Relaxed structures from a DFT study of these cases:
- a single Rh adatom on bare monoclinic HfO2(-111)
- a 2-atom Rh cluster on bare monoclinic HfO2(-111)
- a 3-atom Rh cluster on bare monoclinic HfO2(-111)
- a 4-atom Rh cluster on bare monoclinic HfO2(-111)
- a 5-atom Rh cluster on bare monoclinic HfO2(-111)
- a 6-atom Rh cluster on bare monoclinic HfO2(-111)

They can include metastable forms and reference structures, such as a clean host or a free molecule. Learned potentials proposed many of the starting structures, and made any amorphous part.

A slab (Hf36O72Rh2), relaxed in rev-vdW-DF2 with the first 36 atoms held:
110
Lattice="11.8704 0 0 -4.9449 11.0328 0 0 0 27.3" pbc="T T F"
O 7.924 3.174 2
O 2.319 6.852 2
O -3.286 10.529 2
O 10.59 0.416 2.448
O 4.985 4.093 2.448
O -0.62 7.771 2.448
O 4.385 0.5 2.553
O -1.22 4.177 2.553
O 5.045 7.855 2.553
O 8.164 0.628 2.949
Hf 9.442 2.306 2.904
O 2.559 4.306 2.949
Hf 3.837 5.984 2.904
O -3.046 7.983 2.949
Hf -1.768 9.662 2.904
O 1.771 1.988 3.136
O 8.036 5.665 3.136
O 2.431 9.343 3.136
Hf 3.79 2.556 3.16
Hf -1.815 6.234 3.16
Hf 4.451 9.911 3.16
Hf 6.25 0.095 3.445
Hf 0.579 0.316 3.425
Hf 0.645 3.772 3.445
Hf 6.844 3.994 3.425
Hf 6.91 7.45 3.445
Hf 1.239 7.671 3.425
O 5.826 2.098 3.943
O 0.221 5.776 3.943
O 6.486 9.454 3.943
O -0.571 2.208 4.154
O 5.695 5.886 4.154
O 0.09 9.564 4.154
O 8.513 3.06 4.492
O 2.908 6.738 4.492
O -2.697 10.416 4.492
O 3.727 2.899 5.139
O -1.871 6.565 5.147
O 4.394 10.258 5.145
O 6.636 0.167 5.514
O 1.036 3.864 5.509
O 7.304 7.535 5.507
O 6.488 3.948 5.749
O 0.89 7.62 5.748
O 0.225 0.258 5.753
Hf -0.117 5.695 6.047
Hf 6.14 9.378 6.047
Hf 5.484 2.029 6.068
O 4.216 0.417 6.244
O -1.393 4.107 6.22
O 4.864 7.785 6.187
Hf -0.276 2.248 6.297
Hf 5.978 5.924 6.297
Hf 0.376 9.596 6.306
Hf 8.527 3.514 6.516
Hf 2.927 7.22 6.512
Hf -2.681 10.882 6.514
O 9.661 1.667 6.612
O 4.041 5.361 6.622
O -1.583 9.018 6.565
Hf 8.37 0.086 6.775
Hf 2.776 3.747 6.777
Hf -2.833 7.43 6.76
O 1.754 1.832 7.073
O 8.031 5.505 7.073
O 2.415 9.2 7.094
O 7.238 1.92 7.275
O 1.613 5.603 7.316
O -4.007 9.25 7.32
O 4.465 2.865 7.653
O -1.068 6.572 7.687
O 5.181 10.209 7.69
O -0.251 2.74 8.323
O 6.041 6.483 8.313
O 0.332 9.924 8.362
O -2.402 10.891 8.639
O 8.862 3.605 8.681
O 3.226 7.273 8.653
O 2.411 3.678 8.901
O -3.164 7.34 8.878
O 3.095 11.028 8.874
O 6.379 3.816 9.32
Hf 7.755 5.449 9.328
Hf 1.385 1.767 9.385
Hf 7.673 2.005 9.434
Hf 2 5.703 9.376
Hf 2.077 9.153 9.403
Hf -3.629 9.332 9.38
O 5.617 1.398 9.538
O 0.213 0.084 9.671
Hf 4.385 3.193 9.7
Hf -1.117 6.901 9.671
Hf 5.124 10.561 9.67
O 0.904 7.492 9.807
Hf -1.177 3.469 9.938
O 0.098 5.158 9.878
Hf 5.055 7.116 9.912
Hf -0.636 10.767 9.925
O 6.378 8.775 9.991
O 9.602 1.557 10.21
O 3.823 5.327 10.292
O -1.767 8.953 10.326
O 3.225 1.608 10.387
O -2.308 5.394 10.407
O 3.924 9.018 10.4
O 0.349 2.594 10.842
O 6.543 6.072 10.851
O 1.029 10.091 10.884
Rh 6.49 3.847 11.309
Rh 6.219 1.282 11.433

A slab (Hf36O72Rh3, net moment 3 μB), relaxed in r2SCAN+rVV10 with the first 36 atoms held:
111
Lattice="11.8704 0 0 -4.9449 11.0328 0 0 0 27.3" pbc="T T F"
O 7.924 3.174 2
O 2.319 6.852 2
O -3.286 10.529 2
O 10.59 0.416 2.448
O 4.985 4.093 2.448
O -0.62 7.771 2.448
O 4.385 0.5 2.553
O -1.22 4.177 2.553
O 5.045 7.855 2.553
O 8.164 0.628 2.949
Hf 9.442 2.306 2.904
O 2.559 4.306 2.949
Hf 3.837 5.984 2.904
O -3.046 7.983 2.949
Hf -1.768 9.662 2.904
O 1.771 1.988 3.136
O 8.036 5.665 3.136
O 2.431 9.343 3.136
Hf 3.79 2.556 3.16
Hf -1.815 6.234 3.16
Hf 4.451 9.911 3.16
Hf 6.25 0.095 3.445
Hf 0.579 0.316 3.425
Hf 0.645 3.772 3.445
Hf 6.844 3.994 3.425
Hf 6.91 7.45 3.445
Hf 1.239 7.671 3.425
O 5.826 2.098 3.943
O 0.221 5.776 3.943
O 6.486 9.454 3.943
O -0.571 2.208 4.154
O 5.695 5.886 4.154
O 0.09 9.564 4.154
O 8.513 3.06 4.492
O 2.908 6.738 4.492
O -2.697 10.416 4.492
O 3.742 2.889 5.131
O -1.868 6.58 5.133
O 4.395 10.262 5.123
O 6.637 0.188 5.499
O 1.033 3.856 5.496
O 7.292 7.512 5.499
O 0.225 0.275 5.73
O 6.505 3.947 5.73
O 0.888 7.62 5.736
Hf 5.492 2.023 6.032
Hf -0.122 5.705 6.029
Hf 6.148 9.386 6.045
O 4.223 0.434 6.212
O -1.393 4.109 6.174
O 4.883 7.777 6.214
Hf -0.288 2.242 6.28
Hf 5.977 5.916 6.275
Hf 0.378 9.605 6.289
Hf 8.545 3.55 6.497
O 4.02 5.352 6.542
Hf 2.93 7.222 6.49
Hf -2.675 10.876 6.494
O 9.649 1.684 6.614
O -1.554 9.024 6.585
Hf 8.378 0.071 6.745
Hf 2.772 3.763 6.727
Hf -2.84 7.446 6.748
O 1.773 1.833 7.045
O 8.022 5.527 7.085
O 2.412 9.2 7.05
O -3.967 9.277 7.218
O 7.228 1.936 7.284
O 1.606 5.592 7.277
O 4.537 2.913 7.641
O 5.107 10.199 7.616
O -1.086 6.54 7.654
O -0.202 2.83 8.275
O 5.956 6.287 8.309
O 0.404 10.079 8.306
O 8.843 3.59 8.626
O 3.198 7.229 8.6
O -2.331 10.945 8.635
O 2.446 3.685 8.825
O -3.155 7.388 8.847
O 8.034 0.015 8.861
O 0.121 0.173 9.2
Hf 1.481 1.772 9.277
Hf 7.619 2.032 9.331
Hf 1.986 5.669 9.325
Hf 7.682 5.506 9.366
Hf 2.037 9.152 9.363
Hf -3.566 9.4 9.372
Hf 4.499 3.259 9.605
Hf -1.119 6.872 9.622
O 0.892 7.449 9.648
O 6.288 8.785 9.555
Hf 5.082 10.582 9.626
O 6.528 3.833 9.742
O 5.711 1.506 9.81
Hf 4.972 7.112 9.839
Hf -1.195 3.455 9.858
O 0.115 5.112 9.918
Hf -0.527 10.88 9.912
O 9.471 1.637 10.229
O 3.854 5.3 10.248
O -1.555 8.882 10.213
O 3.314 1.761 10.303
O -2.333 5.349 10.331
O 3.918 8.984 10.323
O 0.291 2.439 10.804
O 6.615 6.458 10.81
O 1.015 10.003 10.8
Rh 0.294 0.297 11.415
Rh 6.915 8.774 11.482
Rh -2.638 9.801 11.846

A slab (Hf36O72Rh3, net moment 3 μB), relaxed in r2SCAN+rVV10 with the first 36 atoms held:
111
Lattice="11.8704 0 0 -4.9449 11.0328 0 0 0 27.3" pbc="T T F"
O 7.924 3.174 2
O 2.319 6.852 2
O -3.286 10.529 2
O 10.59 0.416 2.448
O 4.985 4.093 2.448
O -0.62 7.771 2.448
O 4.385 0.5 2.553
O -1.22 4.177 2.553
O 5.045 7.855 2.553
O 8.164 0.628 2.949
Hf 9.442 2.306 2.904
O 2.559 4.306 2.949
Hf 3.837 5.984 2.904
O -3.046 7.983 2.949
Hf -1.768 9.662 2.904
O 1.771 1.988 3.136
O 8.036 5.665 3.136
O 2.431 9.343 3.136
Hf 3.79 2.556 3.16
Hf -1.815 6.234 3.16
Hf 4.451 9.911 3.16
Hf 6.25 0.095 3.445
Hf 0.579 0.316 3.425
Hf 0.645 3.772 3.445
Hf 6.844 3.994 3.425
Hf 6.91 7.45 3.445
Hf 1.239 7.671 3.425
O 5.826 2.098 3.943
O 0.221 5.776 3.943
O 6.486 9.454 3.943
O -0.571 2.208 4.154
O 5.695 5.886 4.154
O 0.09 9.564 4.154
O 8.513 3.06 4.492
O 2.908 6.738 4.492
O -2.697 10.416 4.492
O 3.74 2.889 5.132
O -1.869 6.581 5.133
O 4.393 10.264 5.122
O 6.639 0.188 5.498
O 1.036 3.856 5.496
O 7.294 7.513 5.498
O 0.225 0.275 5.729
O 6.504 3.949 5.73
O 0.887 7.621 5.735
Hf 5.493 2.021 6.031
Hf -0.122 5.703 6.028
Hf 6.147 9.384 6.045
O 4.22 0.434 6.206
O -1.395 4.111 6.166
O 4.878 7.778 6.205
Hf -0.287 2.242 6.28
Hf 5.979 5.917 6.273
Hf 0.38 9.606 6.289
Hf 8.544 3.553 6.497
Hf 2.929 7.224 6.49
Hf -2.676 10.877 6.492
O 9.653 1.684 6.614
O 4.024 5.353 6.552
O -1.549 9.025 6.59
Hf 8.38 0.073 6.745
Hf 2.773 3.767 6.727
Hf -2.84 7.449 6.748
O 1.775 1.833 7.045
O 2.413 9.201 7.048
O 8.026 5.529 7.08
O -3.968 9.278 7.217
O 7.228 1.936 7.286
O 1.606 5.594 7.278
O 4.543 2.917 7.639
O 5.109 10.199 7.613
O -1.084 6.539 7.654
O -0.202 2.838 8.272
O 5.954 6.293 8.305
O 0.405 10.086 8.307
O 8.85 3.588 8.622
O 3.202 7.229 8.599
O -2.33 10.941 8.634
O 2.445 3.688 8.823
O -3.153 7.392 8.847
O 8.035 0.015 8.863
O 0.119 0.178 9.19
Hf 1.488 1.773 9.273
Hf 7.625 2.033 9.331
Hf 1.989 5.672 9.324
Hf 7.682 5.507 9.364
Hf 2.042 9.152 9.363
Hf -3.562 9.401 9.372
Hf 4.502 3.259 9.602
Hf -1.118 6.871 9.622
O 0.89 7.453 9.646
O 6.293 8.789 9.555
Hf 5.085 10.584 9.626
O 6.529 3.835 9.729
O 5.72 1.508 9.823
Hf 4.98 7.112 9.842
Hf -1.193 3.461 9.853
O 0.119 5.118 9.923
Hf -0.521 10.885 9.913
O 9.479 1.64 10.228
O 3.86 5.296 10.241
O -1.558 8.886 10.222
O 3.317 1.762 10.3
O -2.332 5.35 10.331
O 3.921 8.984 10.328
O 0.302 2.451 10.801
O 6.615 6.446 10.802
O 1.018 9.999 10.799
Rh 0.283 0.333 11.397
Rh 6.887 8.833 11.492
Rh -2.649 9.821 11.838

A slab (Hf36O72Rh3, net moment 5 μB), relaxed in r2SCAN+rVV10 with the first 36 atoms held:
111
Lattice="11.8704 0 0 -4.9449 11.0328 0 0 0 27.3" pbc="T T F"
O 7.924 3.174 2
O 2.319 6.852 2
O -3.286 10.529 2
O 10.59 0.416 2.448
O 4.985 4.093 2.448
O -0.62 7.771 2.448
O 4.385 0.5 2.553
O -1.22 4.177 2.553
O 5.045 7.855 2.553
O 8.164 0.628 2.949
Hf 9.442 2.306 2.904
O 2.559 4.306 2.949
Hf 3.837 5.984 2.904
O -3.046 7.983 2.949
Hf -1.768 9.662 2.904
O 1.771 1.988 3.136
O 8.036 5.665 3.136
O 2.431 9.343 3.136
Hf 3.79 2.556 3.16
Hf -1.815 6.234 3.16
Hf 4.451 9.911 3.16
Hf 6.25 0.095 3.445
Hf 0.579 0.316 3.425
Hf 0.645 3.772 3.445
Hf 6.844 3.994 3.425
Hf 6.91 7.45 3.445
Hf 1.239 7.671 3.425
O 5.826 2.098 3.943
O 0.221 5.776 3.943
O 6.486 9.454 3.943
O -0.571 2.208 4.154
O 5.695 5.886 4.154
O 0.09 9.564 4.154
O 8.513 3.06 4.492
O 2.908 6.738 4.492
O -2.697 10.416 4.492
O 3.737 2.902 5.133
O -1.875 6.583 5.12
O 4.401 10.247 5.132
O 6.642 0.179 5.496
O 1.03 3.832 5.499
O 7.296 7.544 5.496
O 0.239 0.272 5.729
O 6.491 3.941 5.734
O 0.884 7.63 5.729
Hf 5.484 2.024 6.029
Hf -0.117 5.706 6.044
Hf 6.15 9.377 6.032
O 4.211 0.432 6.166
O -1.384 4.099 6.215
O 4.878 7.79 6.206
Hf -0.286 2.237 6.276
Hf 5.986 5.927 6.284
Hf 0.374 9.597 6.279
O 9.63 1.673 6.549
Hf 8.534 3.544 6.49
Hf 2.928 7.198 6.497
Hf -2.665 10.905 6.494
O 4.058 5.347 6.588
O -1.559 9.042 6.612
Hf 8.377 0.087 6.73
Hf 2.767 3.775 6.749
Hf -2.835 7.432 6.74
O 8.02 5.52 7.045
O 2.437 9.187 7.043
O 1.764 1.847 7.085
O 1.638 5.599 7.217
O 7.214 1.915 7.282
O -3.984 9.294 7.284
O -1.161 6.535 7.601
O 5.204 10.274 7.643
O 4.523 2.859 7.653
O -0.307 2.592 8.312
O 6.018 6.42 8.296
O 0.459 10.192 8.271
O 8.818 3.551 8.598
O 3.266 7.261 8.644
O -2.366 10.948 8.625
O 8.049 0.004 8.829
O 2.449 3.708 8.84
O -3.178 7.37 8.855
O 0.774 7.525 9.18
Hf 1.433 1.815 9.347
Hf 7.601 1.99 9.33
Hf 2.144 9.119 9.275
Hf -3.587 9.386 9.331
Hf 7.645 5.477 9.361
Hf 2.002 5.721 9.385
O 0.006 5.104 9.528
Hf 4.49 3.192 9.618
O 6.501 3.771 9.631
Hf -1.178 6.894 9.608
Hf 5.16 10.617 9.609
O 0.265 0.162 9.745
Hf -1.281 3.471 9.819
O 6.379 8.865 9.818
O 5.732 1.432 9.935
Hf 5.083 7.208 9.894
Hf -0.526 10.802 9.859
O 9.472 1.621 10.24
O 4.068 5.207 10.185
O -1.736 8.988 10.22
O 3.274 1.669 10.331
O -2.356 5.318 10.328
O 3.975 9.11 10.309
O 0.364 2.792 10.824
O 6.612 6.318 10.795
O 0.944 9.76 10.796
Rh 1.025 7.574 11.388
Rh 0.918 4.796 11.596
Rh 3.032 5.971 11.907

A slab (Hf36O72Rh3, net moment 3 μB), relaxed in r2SCAN+rVV10 with the first 36 atoms held:
111
Lattice="11.8704 0 0 -4.9449 11.0328 0 0 0 27.3" pbc="T T F"
O 7.924 3.174 2
O 2.319 6.852 2
O -3.286 10.529 2
O 10.59 0.416 2.448
O 4.985 4.093 2.448
O -0.62 7.771 2.448
O 4.385 0.5 2.553
O -1.22 4.177 2.553
O 5.045 7.855 2.553
O 8.164 0.628 2.949
Hf 9.442 2.306 2.904
O 2.559 4.306 2.949
Hf 3.837 5.984 2.904
O -3.046 7.983 2.949
Hf -1.768 9.662 2.904
O 1.771 1.988 3.136
O 8.036 5.665 3.136
O 2.431 9.343 3.136
Hf 3.79 2.556 3.16
Hf -1.815 6.234 3.16
Hf 4.451 9.911 3.16
Hf 6.25 0.095 3.445
Hf 0.579 0.316 3.425
Hf 0.645 3.772 3.445
Hf 6.844 3.994 3.425
Hf 6.91 7.45 3.445
Hf 1.239 7.671 3.425
O 5.826 2.098 3.943
O 0.221 5.776 3.943
O 6.486 9.454 3.943
O -0.571 2.208 4.154
O 5.695 5.886 4.154
O 0.09 9.564 4.154
O 8.513 3.06 4.492
O 2.908 6.738 4.492
O -2.697 10.416 4.492
O 3.742 2.891 5.131
O -1.867 6.582 5.133
O 4.393 10.265 5.122
O 6.64 0.188 5.498
O 1.036 3.857 5.495
O 7.294 7.513 5.498
O 0.224 0.276 5.729
O 6.504 3.949 5.731
O 0.887 7.621 5.736
Hf 5.493 2.021 6.031
Hf -0.122 5.703 6.029
Hf 6.148 9.384 6.045
O 4.22 0.434 6.203
O -1.395 4.11 6.165
O 4.879 7.778 6.204
Hf -0.286 2.242 6.28
Hf 5.979 5.917 6.274
Hf 0.38 9.606 6.289
Hf 8.545 3.552 6.497
Hf 2.929 7.224 6.49
Hf -2.675 10.879 6.493
O 9.654 1.684 6.617
O 4.025 5.352 6.552
O -1.548 9.025 6.591
Hf 8.38 0.074 6.744
Hf 2.772 3.766 6.726
Hf -2.839 7.45 6.747
O 1.777 1.833 7.043
O 2.415 9.2 7.049
O 8.027 5.528 7.082
O -3.967 9.279 7.215
O 7.228 1.937 7.286
O 1.606 5.593 7.279
O 4.542 2.915 7.64
O 5.108 10.197 7.613
O -1.085 6.538 7.654
O -0.198 2.843 8.272
O 5.957 6.295 8.305
O 0.406 10.088 8.305
O 8.851 3.589 8.623
O 3.205 7.228 8.597
O -2.327 10.943 8.634
O 2.446 3.687 8.824
O -3.154 7.393 8.845
O 8.035 0.018 8.862
O 0.12 0.179 9.188
Hf 1.488 1.773 9.275
Hf 7.625 2.034 9.331
Hf 1.989 5.671 9.324
Hf 7.685 5.509 9.364
Hf 2.042 9.153 9.36
Hf -3.562 9.403 9.371
Hf 4.502 3.26 9.602
Hf -1.117 6.874 9.62
O 0.891 7.454 9.633
O 6.294 8.791 9.556
Hf 5.085 10.586 9.624
O 6.529 3.837 9.728
O 5.719 1.51 9.822
Hf 4.976 7.114 9.838
Hf -1.191 3.461 9.854
O 0.122 5.118 9.929
Hf -0.521 10.884 9.911
O 9.479 1.64 10.228
O 3.862 5.299 10.242
O -1.551 8.882 10.215
O 3.317 1.762 10.303
O -2.332 5.352 10.33
O 3.921 8.985 10.324
O 0.299 2.442 10.8
O 6.618 6.454 10.805
O 1.016 9.995 10.797
Rh 0.295 0.308 11.398
Rh 6.904 8.795 11.486
Rh -2.637 9.805 11.838

A slab (Hf36O72Rh3, net moment 3 μB), relaxed in r2SCAN+rVV10 with the first 36 atoms held:
111
Lattice="11.8704 0 0 -4.9449 11.0328 0 0 0 27.3" pbc="T T F"
O 7.924 3.174 2
O 2.319 6.852 2
O -3.286 10.529 2
O 10.59 0.416 2.448
O 4.985 4.093 2.448
O -0.62 7.771 2.448
O 4.385 0.5 2.553
O -1.22 4.177 2.553
O 5.045 7.855 2.553
O 8.164 0.628 2.949
Hf 9.442 2.306 2.904
O 2.559 4.306 2.949
Hf 3.837 5.984 2.904
O -3.046 7.983 2.949
Hf -1.768 9.662 2.904
O 1.771 1.988 3.136
O 8.036 5.665 3.136
O 2.431 9.343 3.136
Hf 3.79 2.556 3.16
Hf -1.815 6.234 3.16
Hf 4.451 9.911 3.16
Hf 6.25 0.095 3.445
Hf 0.579 0.316 3.425
Hf 0.645 3.772 3.445
Hf 6.844 3.994 3.425
Hf 6.91 7.45 3.445
Hf 1.239 7.671 3.425
O 5.826 2.098 3.943
O 0.221 5.776 3.943
O 6.486 9.454 3.943
O -0.571 2.208 4.154
O 5.695 5.886 4.154
O 0.09 9.564 4.154
O 8.513 3.06 4.492
O 2.908 6.738 4.492
O -2.697 10.416 4.492
O 3.74 2.891 5.133
O -1.867 6.58 5.132
O 4.392 10.256 5.121
O 6.636 0.187 5.495
O 1.036 3.857 5.496
O 7.294 7.516 5.501
O 0.226 0.274 5.731
O 6.501 3.948 5.729
O 0.887 7.615 5.736
Hf 5.489 2.022 6.032
Hf -0.122 5.702 6.032
Hf 6.148 9.386 6.051
O 4.217 0.434 6.201
O -1.395 4.111 6.167
O 4.883 7.775 6.228
Hf -0.289 2.244 6.277
Hf 5.978 5.916 6.283
Hf 0.382 9.602 6.275
Hf 8.542 3.551 6.491
O 4.022 5.348 6.544
Hf 2.931 7.214 6.492
Hf -2.675 10.877 6.494
O 9.648 1.691 6.605
O -1.546 9.026 6.587
Hf 8.379 0.08 6.74
Hf 2.773 3.763 6.733
Hf -2.836 7.449 6.745
O 1.773 1.834 7.039
O 2.418 9.193 7.041
O 8.026 5.526 7.074
O -3.959 9.279 7.231
O 7.225 1.94 7.281
O 1.606 5.584 7.287
O 4.539 2.911 7.65
O 5.112 10.231 7.6
O -1.085 6.539 7.656
O -0.207 2.83 8.273
O 5.944 6.242 8.325
O 0.423 10.107 8.28
O 8.838 3.599 8.622
O 3.205 7.222 8.604
O -2.344 10.956 8.638
O 2.445 3.672 8.838
O -3.17 7.365 8.833
O 8.025 0.012 8.85
O 0.123 0.157 9.201
Hf 1.493 1.762 9.263
Hf 7.61 2.031 9.329
Hf 7.695 5.484 9.347
Hf 1.983 5.66 9.337
Hf 2.056 9.135 9.335
Hf -3.547 9.373 9.378
O 6.273 8.761 9.457
Hf 4.495 3.236 9.621
Hf -1.131 6.9 9.622
O 0.882 7.446 9.617
Hf 5.073 10.573 9.62
O 5.709 1.494 9.818
O 6.521 3.83 9.764
Hf 4.979 7.125 9.847
Hf -1.2 3.445 9.857
Hf -0.51 10.833 9.88
O 0.125 5.098 9.951
O -1.603 8.921 10.128
O 9.448 1.647 10.21
O 3.304 1.722 10.326
O 3.857 5.29 10.254
O -2.331 5.354 10.329
O 3.904 8.991 10.31
O 0.256 2.341 10.79
O 6.662 6.486 10.816
O 1.014 9.963 10.776
Rh 0.284 0.168 11.3
Rh 6.914 8.622 11.437
Rh -4.413 10.015 13.365

A slab (Hf36O72Rh3, net moment 1 μB), relaxed in r2SCAN+rVV10 with the first 36 atoms held:
111
Lattice="11.8704 0 0 -4.9449 11.0328 0 0 0 27.3" pbc="T T F"
O 7.924 3.174 2
O 2.319 6.852 2
O -3.286 10.529 2
O 10.59 0.416 2.448
O 4.985 4.093 2.448
O -0.62 7.771 2.448
O 4.385 0.5 2.553
O -1.22 4.177 2.553
O 5.045 7.855 2.553
O 8.164 0.628 2.949
Hf 9.442 2.306 2.904
O 2.559 4.306 2.949
Hf 3.837 5.984 2.904
O -3.046 7.983 2.949
Hf -1.768 9.662 2.904
O 1.771 1.988 3.136
O 8.036 5.665 3.136
O 2.431 9.343 3.136
Hf 3.79 2.556 3.16
Hf -1.815 6.234 3.16
Hf 4.451 9.911 3.16
Hf 6.25 0.095 3.445
Hf 0.579 0.316 3.425
Hf 0.645 3.772 3.445
Hf 6.844 3.994 3.425
Hf 6.91 7.45 3.445
Hf 1.239 7.671 3.425
O 5.826 2.098 3.943
O 0.221 5.776 3.943
O 6.486 9.454 3.943
O -0.571 2.208 4.154
O 5.695 5.886 4.154
O 0.09 9.564 4.154
O 8.513 3.06 4.492
O 2.908 6.738 4.492
O -2.697 10.416 4.492
O 3.731 2.902 5.121
O -1.866 6.569 5.133
O 4.398 10.257 5.133
O 6.635 0.161 5.502
O 1.032 3.865 5.495
O 7.302 7.535 5.495
O 0.225 0.26 5.736
O 6.488 3.95 5.732
O 0.895 7.627 5.729
Hf -0.116 5.7 6.032
Hf 6.142 9.38 6.033
Hf 5.488 2.03 6.051
O 4.22 0.419 6.219
O -1.389 4.112 6.197
O 4.868 7.788 6.162
Hf -0.278 2.249 6.275
Hf 5.979 5.923 6.278
Hf 0.373 9.596 6.283
Hf 8.533 3.52 6.494
Hf 2.937 7.225 6.49
O -1.582 9.027 6.548
Hf -2.676 10.89 6.492
O 9.665 1.672 6.588
O 4.045 5.368 6.609
Hf 8.375 0.096 6.747
Hf 2.774 3.755 6.743
Hf -2.832 7.441 6.733
O 1.758 1.838 7.04
O 8.041 5.513 7.037
O 2.423 9.204 7.077
O 7.249 1.923 7.235
O 1.619 5.618 7.281
O -4.002 9.261 7.29
O 4.446 2.862 7.602
O -1.065 6.589 7.649
O 5.179 10.216 7.659
O -0.238 2.753 8.281
O 6.065 6.519 8.271
O 0.339 9.922 8.326
O 8.869 3.601 8.635
O 3.233 7.278 8.621
O -2.401 10.898 8.603
O 8.041 0.011 8.835
O -3.159 7.35 8.839
O 2.418 3.693 8.852
O 6.382 3.843 9.169
Hf 1.393 1.782 9.335
Hf 7.759 5.438 9.26
Hf 2.005 5.71 9.33
Hf 2.099 9.158 9.334
Hf -3.624 9.338 9.339
Hf 7.662 2.026 9.384
O 5.619 1.407 9.48
O 0.22 0.091 9.613
Hf 4.414 3.219 9.622
Hf -1.11 6.912 9.621
Hf 5.132 10.578 9.626
O 0.106 5.173 9.82
O 0.915 7.513 9.76
Hf -0.635 10.802 9.846
Hf -1.173 3.479 9.881
Hf 5.068 7.117 9.858
O 6.391 8.775 9.96
O 9.607 1.57 10.134
O 3.84 5.329 10.214
O 3.243 1.635 10.307
O -2.299 5.399 10.327
O -1.747 8.972 10.257
O 3.934 9.03 10.329
O 0.352 2.609 10.776
O 6.519 6.004 10.785
O 1.064 10.169 10.814
Rh 6.546 3.813 11.255
Rh 6.255 1.194 11.446
Rh 6.747 2.639 13.34

A slab (Hf36O72Rh3, net moment 3 μB), relaxed in PBEsol with the first 36 atoms held:
111
Lattice="11.8704 0 0 -4.9449 11.0328 0 0 0 27.3" pbc="T T F"
O 7.924 3.174 2
O 2.319 6.852 2
O -3.286 10.529 2
O 10.59 0.416 2.448
O 4.985 4.093 2.448
O -0.62 7.771 2.448
O 4.385 0.5 2.553
O -1.22 4.177 2.553
O 5.045 7.855 2.553
O 8.164 0.628 2.949
Hf 9.442 2.306 2.904
O 2.559 4.306 2.949
Hf 3.837 5.984 2.904
O -3.046 7.983 2.949
Hf -1.768 9.662 2.904
O 1.771 1.988 3.136
O 8.036 5.665 3.136
O 2.431 9.343 3.136
Hf 3.79 2.556 3.16
Hf -1.815 6.234 3.16
Hf 4.451 9.911 3.16
Hf 6.25 0.095 3.445
Hf 0.579 0.316 3.425
Hf 0.645 3.772 3.445
Hf 6.844 3.994 3.425
Hf 6.91 7.45 3.445
Hf 1.239 7.671 3.425
O 5.826 2.098 3.943
O 0.221 5.776 3.943
O 6.486 9.454 3.943
O -0.571 2.208 4.154
O 5.695 5.886 4.154
O 0.09 9.564 4.154
O 8.513 3.06 4.492
O 2.908 6.738 4.492
O -2.697 10.416 4.492
O 3.734 2.893 5.133
O -1.877 6.58 5.121
O 4.399 10.239 5.131
O 6.638 0.18 5.493
O 1.025 3.833 5.498
O 7.296 7.543 5.496
O 0.24 0.268 5.727
O 6.493 3.94 5.732
O 0.884 7.629 5.723
Hf 5.481 2.019 6.024
Hf -0.124 5.702 6.038
Hf 6.15 9.371 6.025
O 4.207 0.429 6.165
O -1.388 4.096 6.22
O 4.88 7.785 6.207
Hf -0.285 2.238 6.275
Hf 5.987 5.928 6.289
Hf 0.374 9.598 6.273
O 9.627 1.674 6.545
Hf 8.527 3.541 6.491
Hf 2.925 7.195 6.488
Hf -2.671 10.902 6.497
O 4.056 5.345 6.586
O -1.56 9.041 6.606
Hf 8.379 0.089 6.728
Hf 2.768 3.77 6.748
Hf -2.832 7.431 6.748
O 2.434 9.185 7.036
O 1.756 1.846 7.086
O 8.012 5.521 7.051
O 1.64 5.599 7.203
O 7.211 1.909 7.279
O -3.984 9.287 7.285
O 4.523 2.862 7.647
O -1.159 6.533 7.605
O 5.204 10.276 7.633
O -0.324 2.582 8.31
O 5.995 6.393 8.311
O 0.46 10.182 8.27
O 8.796 3.548 8.6
O 3.269 7.264 8.633
O -2.364 10.937 8.623
O 8.05 0.001 8.824
O 2.45 3.702 8.84
O -3.186 7.361 8.862
O 0.763 7.525 9.195
Hf 7.593 1.986 9.325
Hf 2.158 9.121 9.26
Hf -3.588 9.384 9.329
Hf 1.415 1.822 9.361
Hf 7.632 5.463 9.359
Hf 2.037 5.716 9.357
O 0.008 5.092 9.492
Hf 4.482 3.174 9.617
O 6.488 3.759 9.647
Hf -1.201 6.888 9.621
Hf 5.163 10.607 9.597
O 0.264 0.149 9.749
Hf -1.292 3.428 9.842
O 6.376 8.857 9.827
O 5.726 1.419 9.932
Hf 5.075 7.2 9.92
Hf -0.533 10.789 9.851
O 9.463 1.611 10.239
O 4.049 5.187 10.221
O -1.744 8.983 10.221
O 3.274 1.654 10.319
O -2.352 5.297 10.322
O 3.978 9.113 10.299
O 0.358 2.786 10.806
O 6.613 6.312 10.797
O 0.952 9.749 10.798
Rh 1.006 7.618 11.309
Rh 0.622 5.127 11.422
Rh 2.958 6.007 11.835
